Relaxed structures from a DFT study of O on As's site at the Ga core of the 30° Shockley partial in GaAs (F-43m)

They can include metastable forms and reference structures, such as a clean host or a free molecule. Learned potentials proposed many of the starting structures, and made any amorphous part.

The defect in the dipole's cell (As287Ga288O, charge +1), relaxed in r2SCAN:
576
Lattice="21.4436 -19.6645 0.9696 20.3312 19.6645 -0.8532 0 0 16.0337" pbc="T T T"
As 12.502 9.397 -0.36
Ga 14.829 10.227 -0.259
Ga 28.738 10.219 -0.281
As 17.21 6.132 -0.186
Ga 26.476 6.937 -0.188
As 19.498 9.397 -0.171
As 26.44 9.388 -0.202
Ga 21.816 10.208 -0.159
As 14.848 12.703 -0.248
Ga 17.183 13.515 -0.166
Ga 24.122 13.476 -0.154
As 21.938 2.853 -0.06
Ga 17.279 3.68 -0.113
Ga 24.242 3.669 -0.079
As 24.171 6.122 -0.141
Ga 19.531 6.942 -0.149
As 21.81 12.663 -0.133
As 24.138 15.93 -0.085
As 17.223 15.977 -0.102
Ga 19.563 16.795 -0.051
As 12.982 -0.456 0.147
As 19.758 -0.411 0.073
Ga 15.232 0.412 0.06
Ga 22.064 0.401 0.059
Ga 12.999 -2.916 0.29
Ga 26.88 -2.857 0.254
As 29.298 -6.951 0.411
As 31.642 -3.614 0.427
Ga 10.74 -6.3 0.472
Ga 31.622 -6.094 0.509
As 10.766 -3.892 0.478
As 8.403 -7.01 0.597
Ga 6.103 -2.906 0.716
Ga 33.958 -2.764 0.855
As 6.133 -0.431 0.851
Ga 3.893 0.44 0.95
As 41.129 -0.403 1.05
Ga 38.808 0.433 1.074
As 4.222 2.88 1.2
As 34.133 -0.337 1.291
Ga 6.585 3.679 1.266
As 6.642 6.137 1.37
Ga 34.489 3.79 1.524
As 34.532 6.224 1.552
Ga 8.988 6.918 1.559
Ga 11.334 10.237 1.618
As 11.438 2.805 1.685
As 32.202 3.002 1.711
As 13.701 6.124 1.722
Ga 29.924 7.002 1.693
As 29.905 9.439 1.705
As 9.582 -0.62 1.766
Ga 13.757 3.668 1.801
As 27.643 6.13 1.807
Ga 16.028 6.947 1.797
As 16.006 9.409 1.761
As 22.973 9.39 1.844
Ga 18.332 10.222 1.823
Ga 25.284 10.201 1.811
As 18.336 12.683 1.843
As 25.269 12.653 1.835
As 18.456 2.858 1.917
As 25.41 2.854 1.93
Ga 20.769 3.671 1.932
Ga 27.707 3.672 1.874
As 20.697 6.125 1.866
Ga 23.011 6.936 1.863
Ga 20.66 13.495 1.875
As 20.698 15.952 1.946
Ga 23.019 16.776 1.943
As 30.047 -0.419 2.025
Ga 25.566 0.403 2.033
As 16.305 -0.412 2.12
As 23.261 -0.417 2.063
Ga 11.772 0.392 2.079
Ga 18.607 0.41 2.079
As 18.72 -16.78 2.199
Ga 21.039 -15.957 2.167
As 21.11 -13.501 2.25
As 21.063 -3.68 2.197
Ga 16.427 -2.864 2.221
Ga 23.376 -2.868 2.202
Ga 23.431 -12.687 2.262
Ga 16.508 -12.65 2.318
As 16.515 -10.203 2.339
As 23.457 -10.23 2.292
Ga 18.825 -9.395 2.294
Ga 25.781 -9.421 2.337
As 25.775 -6.964 2.313
As 18.805 -6.943 2.277
Ga 21.117 -6.132 2.262
As 14.132 -3.697 2.31
As 28.06 -3.69 2.3
Ga 30.373 -2.831 2.349
Ga 14.169 -6.149 2.356
Ga 28.097 -6.145 2.387
Ga 9.561 -3.008 2.409
Ga 32.165 0.656 2.41
As 30.455 -10.27 2.486
Ga 11.886 -9.425 2.476
As 11.872 -6.985 2.5
As 32.799 -6.95 2.538
Ga 7.243 -6.205 2.617
Ga 35.134 -6.149 2.727
As 7.254 -3.759 2.669
Ga 7.481 0.409 2.745
As 35.197 -3.691 2.787
Ga 37.547 -2.873 2.902
As 2.804 -0.423 2.95
Ga 0.514 0.426 2.989
As 37.785 -0.424 3.117
Ga 35.517 0.392 3.194
As 7.798 2.82 3.261
As 35.626 2.875 3.461
Ga 10.176 3.576 3.61
As 10.17 6.061 3.595
Ga 33.387 7.016 3.574
As 12.502 9.391 3.646
Ga 31.101 3.854 3.724
As 31.066 6.268 3.702
Ga 12.5 6.917 3.699
Ga 28.751 10.221 3.732
As 14.944 2.852 3.849
As 17.203 6.127 3.82
Ga 26.486 6.943 3.817
As 19.496 9.401 3.834
As 26.446 9.395 3.806
Ga 14.834 10.208 3.757
Ga 21.816 10.214 3.848
As 14.857 12.669 3.765
As 21.946 2.854 3.949
As 28.865 2.86 3.875
Ga 17.272 3.671 3.898
Ga 24.249 3.668 3.931
As 24.18 6.122 3.867
Ga 19.526 6.943 3.859
As 21.815 12.673 3.873
Ga 17.184 13.489 3.857
Ga 24.132 13.489 3.854
As 17.237 15.945 3.935
As 24.172 15.949 3.921
Ga 28.932 0.384 4.047
Ga 19.565 16.775 3.973
As 19.805 -0.412 4.078
As 26.654 -0.426 4.096
Ga 15.079 0.409 4.093
Ga 22.106 0.405 4.066
As 22.181 -16.782 4.163
Ga 24.513 -15.957 4.179
Ga 17.583 -15.947 4.225
As 17.597 -3.682 4.223
As 24.545 -3.694 4.231
Ga 19.901 -2.864 4.193
As 12.749 -0.434 4.201
As 17.65 -13.491 4.3
As 24.589 -13.502 4.268
Ga 19.961 -12.676 4.264
Ga 26.921 -12.693 4.333
As 19.977 -10.22 4.294
Ga 22.293 -9.409 4.293
As 15.342 -6.952 4.345
As 22.278 -6.954 4.276
Ga 17.647 -6.133 4.284
Ga 24.596 -6.147 4.301
Ga 12.952 -2.882 4.303
Ga 26.859 -2.871 4.268
As 13.06 -10.219 4.447
As 26.957 -10.231 4.354
Ga 15.363 -9.398 4.356
As 29.305 -6.946 4.412
As 31.669 -3.596 4.404
Ga 29.29 -9.42 4.462
Ga 10.679 -6.134 4.492
Ga 31.631 -6.081 4.5
As 10.645 -3.656 4.502
As 8.394 -6.995 4.609
Ga 6.165 -2.906 4.719
Ga 34.051 -2.851 4.798
As 6.388 -0.44 4.815
Ga 4.053 0.413 4.933
Ga 32.267 0.663 4.882
As 41.169 -0.427 5.103
As 34.398 -0.435 5.184
Ga 38.902 0.428 5.159
As 4.242 2.868 5.2
Ga 6.595 3.666 5.261
As 6.649 6.128 5.367
Ga 34.53 3.777 5.486
As 34.55 6.213 5.548
Ga 8.99 6.914 5.559
Ga 11.332 10.234 5.62
As 11.394 2.781 5.715
As 32.257 2.98 5.669
As 13.688 6.105 5.733
Ga 29.925 6.997 5.738
As 29.906 9.436 5.73
Ga 13.736 3.642 5.818
As 27.639 6.134 5.822
Ga 16.021 6.928 5.809
As 16.007 9.387 5.773
Ga 18.332 10.209 5.838
Ga 25.281 10.195 5.819
As 25.262 12.646 5.847
As 18.46 2.86 5.923
As 25.408 2.852 5.949
Ga 20.773 3.672 5.94
Ga 27.701 3.679 5.862
As 20.698 6.125 5.872
Ga 23.011 6.934 5.868
As 22.97 9.388 5.85
As 18.343 12.669 5.862
Ga 20.665 13.489 5.888
Ga 23.027 16.78 5.947
As 30.286 -0.352 6.009
As 20.708 15.947 5.964
As 16.329 -0.417 6.069
As 23.244 -0.419 6.109
Ga 18.626 0.411 6.055
Ga 25.541 0.402 6.101
As 18.727 -16.777 6.21
Ga 21.04 -15.95 6.181
As 21.061 -3.681 6.214
Ga 16.429 -2.868 6.215
Ga 23.373 -2.87 6.218
As 21.112 -13.496 6.26
Ga 16.52 -12.652 6.32
Ga 23.431 -12.677 6.271
As 23.46 -10.221 6.3
Ga 18.827 -9.396 6.305
Ga 25.785 -9.412 6.345
As 25.785 -6.953 6.319
As 18.803 -6.944 6.292
Ga 14.174 -6.154 6.35
Ga 21.115 -6.134 6.275
As 14.134 -3.703 6.288
As 28.087 -3.669 6.297
Ga 30.405 -2.791 6.316
Ga 11.634 0.381 6.274
As 16.518 -10.205 6.351
As 11.875 -6.992 6.442
Ga 28.111 -6.131 6.385
As 30.455 -10.274 6.49
Ga 11.887 -9.431 6.45
As 32.795 -6.954 6.537
Ga 7.235 -6.217 6.637
Ga 9.527 -3.006 6.625
Ga 35.136 -6.18 6.73
As 7.227 -3.775 6.713
As 35.2 -3.727 6.797
Ga 37.537 -2.88 6.918
As 2.838 -0.417 6.922
Ga 7.34 0.428 6.944
Ga 0.541 0.422 7.002
Ga 35.512 0.478 7.138
As 37.759 -0.424 7.151
As 9.515 -0.613 7.253
As 7.759 2.845 7.288
As 35.628 2.917 7.47
Ga 10.152 3.592 7.632
As 10.16 6.07 7.606
Ga 33.39 7.008 7.571
Ga 31.128 3.708 7.716
As 31.1 6.165 7.709
Ga 12.496 6.916 7.707
As 12.501 9.389 7.65
Ga 28.738 10.217 7.744
As 17.208 6.132 7.833
Ga 26.477 6.934 7.831
As 19.497 9.396 7.848
As 26.439 9.385 7.816
Ga 14.837 10.19 7.767
As 14.866 12.652 7.767
As 14.964 2.85 7.855
As 28.855 2.879 7.882
Ga 17.278 3.68 7.904
Ga 24.245 3.668 7.944
As 24.171 6.12 7.879
Ga 19.529 6.942 7.868
Ga 21.815 10.207 7.859
As 21.808 12.663 7.887
Ga 17.19 13.489 7.87
Ga 24.12 13.476 7.865
As 24.136 15.93 7.936
Ga 29.103 0.443 8.013
As 21.94 2.852 7.962
As 17.238 15.951 7.951
Ga 19.573 16.783 7.989
As 19.765 -0.41 8.099
As 26.79 -0.41 8.096
Ga 15.23 0.412 8.075
Ga 22.075 0.401 8.095
As 22.186 -16.784 8.172
Ga 24.52 -15.962 8.183
Ga 17.601 -15.945 8.24
As 17.582 -3.678 8.234
As 24.565 -3.682 8.238
Ga 19.889 -2.861 8.205
As 12.98 -0.456 8.162
As 17.657 -13.49 8.31
As 24.59 -13.506 8.27
Ga 19.966 -12.674 8.275
Ga 26.925 -12.706 8.336
As 19.983 -10.218 8.303
Ga 22.299 -9.404 8.302
As 22.288 -6.949 8.284
Ga 17.636 -6.131 8.294
Ga 24.607 -6.138 8.307
Ga 12.997 -2.916 8.307
Ga 26.885 -2.862 8.266
As 26.955 -10.241 8.36
Ga 15.352 -9.401 8.363
As 15.327 -6.95 8.355
As 29.296 -6.956 8.416
As 31.638 -3.62 8.395
As 13.042 -10.209 8.452
Ga 29.287 -9.431 8.467
Ga 10.737 -6.299 8.49
Ga 31.62 -6.103 8.501
As 10.764 -3.891 8.494
As 8.402 -7.012 8.617
Ga 6.101 -2.905 8.735
Ga 33.993 -2.87 8.749
As 6.13 -0.431 8.877
As 34.256 -0.434 8.979
Ga 3.888 0.438 8.985
As 41.149 -0.416 9.134
Ga 38.837 0.414 9.214
As 4.218 2.879 9.222
Ga 6.582 3.677 9.285
As 6.638 6.133 9.388
Ga 34.536 3.772 9.534
As 34.55 6.209 9.552
Ga 8.985 6.91 9.575
Ga 11.33 10.219 9.629
As 11.436 2.804 9.701
As 32.259 2.956 9.742
As 13.7 6.123 9.738
Ga 29.938 6.979 9.719
As 29.911 9.423 9.725
As 9.582 -0.619 9.779
Ga 13.755 3.667 9.817
As 27.647 6.131 9.83
Ga 16.028 6.94 9.822
As 16.008 9.399 9.793
Ga 18.333 10.212 9.849
Ga 25.282 10.2 9.827
As 18.453 2.858 9.934
Ga 20.767 3.672 9.95
Ga 27.709 3.676 9.898
As 20.695 6.125 9.883
Ga 23.008 6.936 9.88
As 22.972 9.389 9.86
As 18.341 12.672 9.877
As 25.27 12.652 9.851
Ga 20.664 13.488 9.902
As 25.417 2.851 9.955
As 20.705 15.945 9.981
Ga 23.024 16.773 9.969
As 16.299 -0.413 10.136
As 23.292 -0.412 10.1
As 30.202 -0.402 10.122
Ga 11.771 0.392 10.095
Ga 18.601 0.41 10.096
Ga 25.612 0.403 10.091
As 18.722 -16.789 10.231
Ga 21.042 -15.961 10.196
As 21.071 -3.677 10.216
Ga 16.425 -2.864 10.238
Ga 23.386 -2.864 10.224
Ga 32.412 0.559 10.188
As 21.11 -13.504 10.27
Ga 16.522 -12.654 10.329
Ga 23.432 -12.687 10.28
As 23.458 -10.229 10.309
Ga 18.828 -9.395 10.31
As 25.779 -6.96 10.328
As 18.808 -6.943 10.294
Ga 21.121 -6.13 10.28
As 14.13 -3.698 10.326
As 28.072 -3.684 10.312
Ga 30.392 -2.849 10.327
As 16.519 -10.207 10.354
Ga 25.783 -9.42 10.352
Ga 14.168 -6.151 10.371
Ga 28.103 -6.145 10.391
Ga 9.561 -3.007 10.425
As 30.45 -10.278 10.501
Ga 11.887 -9.429 10.487
As 11.872 -6.989 10.514
As 32.786 -6.968 10.542
Ga 7.242 -6.203 10.634
Ga 35.134 -6.217 10.724
As 7.255 -3.758 10.685
As 35.203 -3.734 10.737
Ga 7.488 0.41 10.762
Ga 37.545 -2.872 10.938
As 2.802 -0.426 10.992
Ga 0.511 0.42 11.055
Ga 35.251 0.476 11.061
As 37.566 -0.415 11.205
As 7.8 2.821 11.278
As 35.619 2.895 11.519
Ga 10.178 3.576 11.627
As 10.17 6.061 11.613
Ga 33.396 7.007 11.577
Ga 31.121 3.786 11.746
As 31.09 6.215 11.719
Ga 12.501 6.915 11.717
As 12.5 9.392 11.664
Ga 28.751 10.222 11.743
O 33.447 0.229 11.822
As 17.203 6.125 11.843
Ga 26.482 6.946 11.834
As 26.446 9.397 11.821
Ga 14.829 10.211 11.784
As 14.845 12.685 11.795
As 14.942 2.852 11.866
As 28.872 2.866 11.904
Ga 17.27 3.67 11.917
Ga 24.246 3.672 11.947
As 24.177 6.125 11.882
Ga 19.525 6.939 11.878
As 19.499 9.396 11.856
Ga 21.818 10.21 11.867
As 21.822 12.667 11.894
Ga 17.18 13.493 11.88
Ga 24.137 13.486 11.871
As 24.182 15.945 11.94
As 21.943 2.855 11.964
As 17.224 15.954 11.968
Ga 19.557 16.785 11.994
As 19.799 -0.413 12.09
As 26.782 -0.405 12.14
Ga 15.074 0.408 12.109
Ga 22.098 0.405 12.078
As 22.179 -16.786 12.194
Ga 24.512 -15.959 12.202
As 17.597 -3.683 12.238
As 24.569 -3.68 12.249
Ga 19.901 -2.864 12.209
As 12.746 -0.435 12.217
Ga 29.104 0.417 12.151
Ga 17.593 -15.952 12.255
As 17.649 -13.493 12.32
As 24.584 -13.504 12.288
Ga 19.961 -12.675 12.283
As 19.98 -10.218 12.312
Ga 22.297 -9.404 12.31
As 22.287 -6.947 12.293
Ga 17.647 -6.134 12.299
Ga 24.609 -6.136 12.319
Ga 12.951 -2.882 12.318
Ga 26.891 -2.856 12.293
Ga 26.917 -12.7 12.352
As 26.948 -10.239 12.372
Ga 15.363 -9.401 12.369
As 15.342 -6.954 12.359
As 29.275 -6.97 12.43
As 31.559 -3.669 12.435
As 13.061 -10.226 12.455
Ga 29.281 -9.442 12.48
Ga 31.604 -6.168 12.522
Ga 10.68 -6.136 12.506
As 10.645 -3.657 12.517
As 8.395 -6.995 12.622
Ga 33.939 -3.322 12.734
Ga 6.172 -2.905 12.737
As 6.404 -0.441 12.833
Ga 4.074 0.412 12.951
As 41.067 -0.414 13.132
Ga 38.759 0.43 13.219
As 4.249 2.868 13.218
Ga 6.6 3.668 13.278
As 6.651 6.129 13.384
Ga 32.985 0.581 13.648
Ga 34.515 3.843 13.558
As 34.555 6.261 13.569
Ga 8.992 6.914 13.578
Ga 11.334 10.227 13.644
As 11.397 2.782 13.733
As 32.271 2.962 13.708
Ga 29.928 6.996 13.737
As 29.907 9.435 13.734
Ga 13.737 3.643 13.836
As 13.688 6.107 13.752
As 27.639 6.14 13.834
Ga 16.02 6.932 13.829
As 16.005 9.395 13.795
Ga 25.282 10.196 13.836
As 18.459 2.858 13.939
Ga 27.696 3.688 13.89
As 20.698 6.124 13.889
Ga 23.01 6.935 13.885
As 22.972 9.387 13.868
Ga 18.333 10.21 13.854
As 25.266 12.645 13.864
As 18.343 12.67 13.877
Ga 20.667 13.491 13.901
As 25.405 2.853 13.958
Ga 20.771 3.672 13.954
As 20.711 15.948 13.974
Ga 23.03 16.78 13.959
As 16.324 -0.418 14.083
As 23.244 -0.418 14.106
As 30.527 -0.327 14.087
Ga 18.619 0.409 14.067
Ga 25.542 0.401 14.091
As 18.71 -16.778 14.247
Ga 21.031 -15.951 14.206
As 21.065 -3.679 14.228
Ga 16.427 -2.869 14.231
Ga 23.378 -2.867 14.231
As 21.106 -13.495 14.28
Ga 23.427 -12.676 14.29
Ga 16.53 -12.633 14.34
As 23.46 -10.219 14.318
Ga 18.831 -9.388 14.321
As 18.807 -6.938 14.308
As 25.791 -6.945 14.339
Ga 21.119 -6.13 14.29
As 14.133 -3.703 14.304
As 28.107 -3.655 14.327
Ga 11.638 0.381 14.292
As 16.522 -10.191 14.368
Ga 25.787 -9.408 14.365
Ga 14.174 -6.154 14.365
Ga 28.119 -6.123 14.416
Ga 30.426 -2.767 14.414
As 30.454 -10.274 14.511
Ga 11.888 -9.434 14.461
As 11.876 -6.994 14.455
As 32.783 -6.957 14.569
Ga 9.531 -3.007 14.643
Ga 7.238 -6.216 14.652
Ga 35.108 -6.129 14.747
As 7.232 -3.776 14.73
As 35.135 -3.603 14.839
Ga 37.508 -2.799 14.915
As 2.837 -0.416 14.92
Ga 0.539 0.422 14.986
Ga 7.352 0.43 14.96
As 37.429 -0.339 15.138
Ga 35.014 0.55 15.206
As 9.522 -0.614 15.272
As 7.764 2.848 15.305
As 35.594 2.947 15.532
Ga 10.157 3.596 15.65
As 10.163 6.075 15.625
Ga 33.383 7.026 15.6
Ga 31.115 3.747 15.727
As 31.089 6.193 15.715
Ga 12.499 6.921 15.726
As 14.965 2.85 15.873
As 28.853 2.873 15.886
Ga 29.086 0.424 15.97
As 26.765 -0.408 16.072
As 22.191 -16.786 16.184
Ga 24.522 -15.959 16.196
As 17.581 -3.677 16.249
Ga 19.888 -2.862 16.218
Ga 17.575 -15.933 16.267
As 17.645 -13.48 16.331
As 24.591 -13.504 16.286
Ga 19.958 -12.671 16.294
As 19.981 -10.216 16.321
Ga 22.297 -9.404 16.32
As 22.287 -6.949 16.301
Ga 17.636 -6.129 16.31
Ga 24.606 -6.137 16.327
As 24.563 -3.682 16.254
Ga 26.926 -12.704 16.352
As 26.957 -10.238 16.378
Ga 15.352 -9.394 16.382
As 15.327 -6.945 16.372
As 13.04 -10.195 16.472
Ga 29.288 -9.426 16.489
